Relaxed structures: Cmcm NbB(010) on P-1 HfZrO4(001) [baddeleyite (001)]

5 cells of NbB(010) on 2 of HfZrO4(001), with [102] along [1-10]; the film is strained by +2.4% and −0.4% in the plane and −0.3% along its normal. The learned potential PET-MAD placed the film on the substrate, for up to three pairs of terminations. DFT then relaxed up to 6 Å on each side of the interface, with the rest of the substrate held and the rest of the film rigid, and the same atoms of each slab alone.

The interface (30 B, 16 Hf, 30 Nb, 64 O and 16 Zr atoms), relaxed in r2SCAN+rVV10:
156
Lattice="-5.1058 5.1936 0 -5.1307 -5.1936 0 0 0 48" pbc="T T F"
O -7.438 -1.474 7.437
O -2.32 -1.474 7.437
O -5.143 -4.119 7.78
O -5.13 1.075 7.78
Zr -8.68 -0.184 8.334
Zr -3.561 -0.184 8.334
Hf -6.309 -2.714 8.615
Hf -6.297 2.479 8.615
O -4.774 -1.516 9.096
O -4.761 3.677 9.096
O -7.875 1.356 9.503
O -2.757 1.356 9.503
O -7.499 -1.195 10.008
O -2.381 -1.195 10.008
O -5.559 -3.468 10.544
O -5.547 1.725 10.544
Hf -3.865 -2.338 10.919
Hf -3.852 2.856 10.919
Zr -6.73 0.26 11.3
Zr -1.612 0.26 11.3
O -5.064 -0.885 11.664
O -5.051 4.308 11.664
O -8.319 1.36 12.26
O -3.2 1.36 12.26
O -7.856 -1.332 12.569
O -2.737 -1.332 12.569
O -6.02 0.894 13.255
O -0.902 0.894 13.255
Zr -9.411 -0.194 13.531
Zr -4.292 -0.194 13.531
Hf -7.201 -2.783 13.959
Hf -7.189 2.41 13.959
O -5.474 -1.713 14.236
O -5.461 3.48 14.236
O -8.753 1.296 14.939
O -3.635 1.296 14.939
O -8.27 -1.251 15.155
O -3.152 -1.251 15.155
O -6.444 -3.435 15.859
O -6.431 1.758 15.859
Hf -4.716 -2.366 16.136
Hf -4.704 2.828 16.136
Zr -7.612 0.239 16.564
Zr -2.494 0.239 16.564
O -5.885 -0.85 16.839
O -5.872 4.344 16.839
O -4.086 -3.826 17.551
O -4.074 1.368 17.551
O -8.694 -1.334 17.767
O -3.575 -1.334 17.767
O -6.883 0.883 18.479
O -1.764 0.883 18.479
Zr -5.155 -0.206 18.755
Zr -5.142 4.988 18.755
Hf -2.945 -2.794 19.182
Hf -2.933 2.399 19.182
O -6.336 -1.725 19.46
O -6.324 3.469 19.46
O -4.51 -3.909 20.163
O -4.497 1.284 20.163
O -4.014 -1.262 20.379
O -4.002 3.932 20.379
O -7.294 1.747 21.083
O -2.175 1.747 21.083
Hf -5.579 -2.377 21.36
Hf -5.566 2.817 21.36
Zr -8.475 0.228 21.788
Zr -3.357 0.228 21.788
O -6.747 -0.861 22.063
O -1.629 -0.861 22.063
O -4.928 -3.832 22.741
O -4.936 1.337 22.733
O -4.426 -1.35 23.014
O -4.434 3.835 23.014
O -2.572 0.942 23.664
O -7.774 0.882 23.788
Zr -0.834 -0.148 23.932
Zr -6.079 -0.312 24.005
Hf -3.882 2.3 24.443
Hf -3.751 -2.702 24.457
O -7.322 -1.764 24.821
O -2.161 -1.454 24.863
O -5.393 1.145 25.214
O -5.239 -3.904 25.324
O -4.956 -1.367 25.625
O -4.85 3.943 25.667
O -3.128 1.551 26.397
Hf -6.485 -2.717 26.573
O -8.176 2.05 26.56
Zr -8.85 0.16 26.786
Hf -6.646 3.553 26.816
Zr -4.816 0.205 27.031
O -6.969 -0.687 27.204
O -5.65 2.002 27.519
O -0.794 0.397 27.636
O -3.12 -0.705 27.808
Nb -2.491 0.89 29.208
Nb -3.686 -2.152 29.301
Nb -6.807 -1.191 29.3
Nb -9.941 -0.052 29.449
Nb -5.701 2.019 29.485
B -4.731 -0.102 30.122
B -5.74 -3.168 30.218
B -1.642 -1.157 30.242
B -7.797 0.978 30.161
B -3.671 3.01 30.182
B -7.279 -2.696 31.14
B -3.19 -0.604 31.082
B -6.267 0.395 31.126
B -4.21 -3.724 31.163
B -5.21 3.554 31.213
Nb -5.227 -1.642 31.892
Nb -8.289 -0.615 31.901
Nb -1.137 0.434 31.928
Nb -4.197 1.451 31.895
Nb -7.287 2.515 31.915
Nb -6.243 0.428 33.746
Nb -4.215 -3.73 33.755
Nb -7.277 -2.688 33.754
Nb -3.182 -0.615 33.753
Nb -5.215 3.542 33.758
B -5.232 -1.65 34.484
B -8.3 -0.612 34.484
B -1.132 0.427 34.484
B -4.201 1.466 34.484
B -7.269 2.504 34.484
B -3.698 -2.169 35.524
B -6.767 -1.131 35.524
B -9.835 -0.092 35.524
B -2.667 0.947 35.524
B -5.735 1.985 35.524
Nb -5.748 -3.207 36.26
Nb -1.648 -1.13 36.26
Nb -4.716 -0.091 36.26
Nb -7.785 0.948 36.26
Nb -3.685 3.025 36.26
Nb -3.697 -2.171 38.075
Nb -6.765 -1.132 38.075
Nb -9.834 -0.094 38.075
Nb -2.666 0.945 38.075
Nb -5.734 1.984 38.075
B -5.748 -3.209 38.815
B -1.649 -1.132 38.815
B -4.717 -0.093 38.815
B -7.786 0.945 38.815
B -3.686 3.023 38.815
B -4.216 -3.73 39.822
B -7.284 -2.692 39.822
B -3.184 -0.614 39.822
B -6.253 0.424 39.822
B -5.222 3.541 39.822
Nb -5.234 -1.651 40.533
Nb -8.302 -0.612 40.533
Nb -1.134 0.426 40.533
Nb -4.202 1.465 40.533
Nb -7.271 2.504 40.533

The strained slab of Cmcm NbB(010) alone (30 B and 30 Nb atoms), relaxed in r2SCAN+rVV10:
60
Lattice="-5.1058 5.1936 0 -5.1307 -5.1936 0 0 0 25.6" pbc="T T F"
Nb -3.747 -2.174 7.217
Nb -6.814 -1.136 7.217
Nb -9.886 -0.098 7.217
Nb -2.716 0.94 7.217
Nb -5.785 1.98 7.218
B -5.797 -3.214 7.972
B -1.698 -1.136 7.973
B -4.766 -0.097 7.973
B -7.834 0.941 7.972
B -3.735 3.019 7.972
B -4.263 -3.733 8.926
B -7.331 -2.695 8.926
B -3.232 -0.617 8.927
B -6.3 0.422 8.927
B -5.269 3.538 8.927
Nb -5.281 -1.656 9.69
Nb -8.35 -0.617 9.689
Nb -1.182 0.422 9.69
Nb -4.25 1.46 9.69
Nb -7.319 2.499 9.69
Nb -4.263 -3.733 11.555
Nb -7.331 -2.694 11.555
Nb -3.231 -0.617 11.555
Nb -6.3 0.422 11.555
Nb -5.269 3.538 11.555
B -5.281 -1.656 12.281
B -8.35 -0.617 12.281
B -1.182 0.422 12.281
B -4.25 1.46 12.281
B -7.319 2.499 12.281
B -3.747 -2.175 13.321
B -6.816 -1.136 13.321
B -9.884 -0.097 13.321
B -2.716 0.941 13.321
B -5.785 1.98 13.321
Nb -5.797 -3.213 14.057
Nb -1.697 -1.135 14.057
Nb -4.766 -0.096 14.057
Nb -7.834 0.942 14.057
Nb -3.735 3.02 14.057
Nb -3.746 -2.176 15.872
Nb -6.815 -1.138 15.872
Nb -9.883 -0.099 15.872
Nb -2.715 0.94 15.872
Nb -5.783 1.978 15.872
B -5.798 -3.215 16.612
B -1.698 -1.137 16.612
B -4.766 -0.099 16.612
B -7.835 0.94 16.612
B -3.735 3.018 16.612
B -4.265 -3.736 17.619
B -7.333 -2.697 17.619
B -3.234 -0.619 17.619
B -6.302 0.419 17.619
B -5.271 3.535 17.619
Nb -5.283 -1.656 18.33
Nb -8.351 -0.618 18.33
Nb -1.183 0.421 18.33
Nb -4.252 1.46 18.33
Nb -7.32 2.499 18.33

The interface (30 B, 16 Hf, 30 Nb, 64 O and 16 Zr atoms), relaxed in r2SCAN+rVV10:
156
Lattice="-5.1058 5.1936 0 -5.1307 -5.1936 0 0 0 48" pbc="T T F"
O -7.01 -1.061 7.43
O -1.892 -1.061 7.43
O -4.662 -3.581 7.75
O -4.649 1.612 7.75
Hf -3.125 -2.327 8.354
Hf -3.113 2.866 8.354
Zr -5.858 0.219 8.558
Zr -0.74 0.219 8.558
O -4.362 -1.016 9.094
O -4.349 4.178 9.094
O -7.433 1.336 9.49
O -2.315 1.336 9.49
O -7.093 -1.351 10.012
O -1.974 -1.351 10.012
O -5.138 -4.221 10.529
O -5.126 0.973 10.529
Zr -8.574 -0.189 10.923
Zr -3.456 -0.189 10.923
Hf -6.318 -2.779 11.306
Hf -6.305 2.415 11.306
O -4.654 -1.647 11.67
O -4.642 3.546 11.67
O -7.881 1.329 12.256
O -2.763 1.329 12.256
O -7.433 -1.22 12.573
O -2.314 -1.22 12.573
O -5.581 -3.424 13.244
O -5.569 1.769 13.244
Hf -3.854 -2.354 13.521
Hf -3.841 2.839 13.521
Zr -6.75 0.25 13.949
Zr -1.632 0.25 13.949
O -5.022 -0.838 14.224
O -5.01 4.355 14.224
O -8.329 1.379 14.937
O -3.211 1.379 14.937
O -7.831 -1.323 15.153
O -2.713 -1.323 15.153
O -6.02 0.894 15.865
O -0.902 0.894 15.865
Zr -9.411 -0.194 16.14
Zr -4.292 -0.194 16.14
Hf -7.201 -2.783 16.568
Hf -7.189 2.41 16.568
O -5.474 -1.713 16.845
O -5.461 3.48 16.845
O -8.753 1.296 17.549
O -3.635 1.296 17.549
O -8.27 -1.251 17.764
O -3.152 -1.251 17.764
O -6.444 -3.435 18.468
O -6.431 1.758 18.468
Hf -4.716 -2.366 18.745
Hf -4.704 2.828 18.745
Zr -7.612 0.239 19.173
Zr -2.494 0.239 19.173
O -5.885 -0.85 19.448
O -5.872 4.344 19.448
O -4.086 -3.826 20.16
O -4.074 1.368 20.16
O -8.694 -1.334 20.377
O -3.575 -1.334 20.377
O -6.883 0.883 21.089
O -1.764 0.883 21.089
Zr -5.155 -0.206 21.364
Zr -5.142 4.988 21.364
Hf -2.945 -2.794 21.792
Hf -2.933 2.399 21.792
O -6.336 -1.725 22.069
O -6.324 3.469 22.069
O -4.462 1.28 22.693
O -4.514 -3.908 22.774
O -4.03 -1.281 23
O -3.989 3.94 23.032
O -2.14 1.699 23.646
O -7.269 1.633 23.701
Hf -5.597 -2.377 24.002
Hf -5.561 2.786 23.953
Zr -3.339 0.201 24.355
Zr -8.495 0.21 24.492
O -1.693 -1.007 24.73
O -6.994 -1.21 25.097
O -4.977 1.22 25.11
O -4.922 -3.821 25.344
O -4.454 -1.248 25.638
O -4.458 3.85 25.667
O -2.459 0.965 26.216
O -7.79 0.766 26.581
Zr -1.039 -0.48 26.685
Zr -5.82 0.172 26.698
Hf -2.984 2.802 26.755
Hf -4.13 -2.78 27.056
O -2.307 -1.879 27.358
O -4.728 1.889 27.444
O -6.173 -1.964 27.587
O -5.074 -4.43 27.92
Nb -8.625 0.158 29.346
Nb -2.485 -1.845 29.418
Nb -1.366 1.306 29.443
Nb -4.461 2.155 29.379
Nb -5.541 -0.972 29.482
B -6.568 1.173 30.218
B -5.508 4.297 30.25
B -4.462 -2.922 30.265
B -7.602 -1.912 30.281
B -3.458 0.168 30.259
B -1.942 -0.343 31.2
B -5.013 0.676 31.201
B -8.064 1.719 31.165
B -3.981 3.803 31.178
B -6.048 -2.424 31.264
Nb -5.016 -4.507 31.954
Nb -3.983 -1.393 31.987
Nb -7.067 -0.34 31.972
Nb -2.97 1.724 31.992
Nb -6.025 2.753 31.951
Nb -6.038 -2.429 33.819
Nb -1.938 -0.352 33.818
Nb -5.011 0.686 33.819
Nb -8.077 1.723 33.813
Nb -3.983 3.8 33.816
B -5.022 -4.508 34.549
B -3.991 -1.392 34.549
B -7.059 -0.353 34.549
B -2.96 1.724 34.549
B -6.028 2.763 34.549
B -2.457 -1.911 35.589
B -5.525 -0.872 35.589
B -8.594 0.166 35.589
B -1.426 1.205 35.589
B -4.494 2.244 35.589
Nb -4.507 -2.949 36.324
Nb -7.575 -1.91 36.324
Nb -3.475 0.167 36.324
Nb -6.544 1.206 36.324
Nb -5.513 4.322 36.324
Nb -2.456 -1.913 38.14
Nb -5.524 -0.874 38.14
Nb -8.593 0.165 38.14
Nb -1.425 1.204 38.14
Nb -4.493 2.242 38.14
B -4.507 -2.951 38.88
B -7.576 -1.912 38.88
B -3.476 0.165 38.88
B -6.545 1.204 38.88
B -5.513 4.32 38.88
B -6.043 -2.433 39.886
B -1.943 -0.356 39.886
B -5.012 0.683 39.886
B -8.08 1.722 39.886
B -3.981 3.799 39.886
Nb -5.024 -4.509 40.597
Nb -3.993 -1.393 40.597
Nb -7.061 -0.354 40.597
Nb -2.961 1.724 40.597
Nb -6.03 2.762 40.597
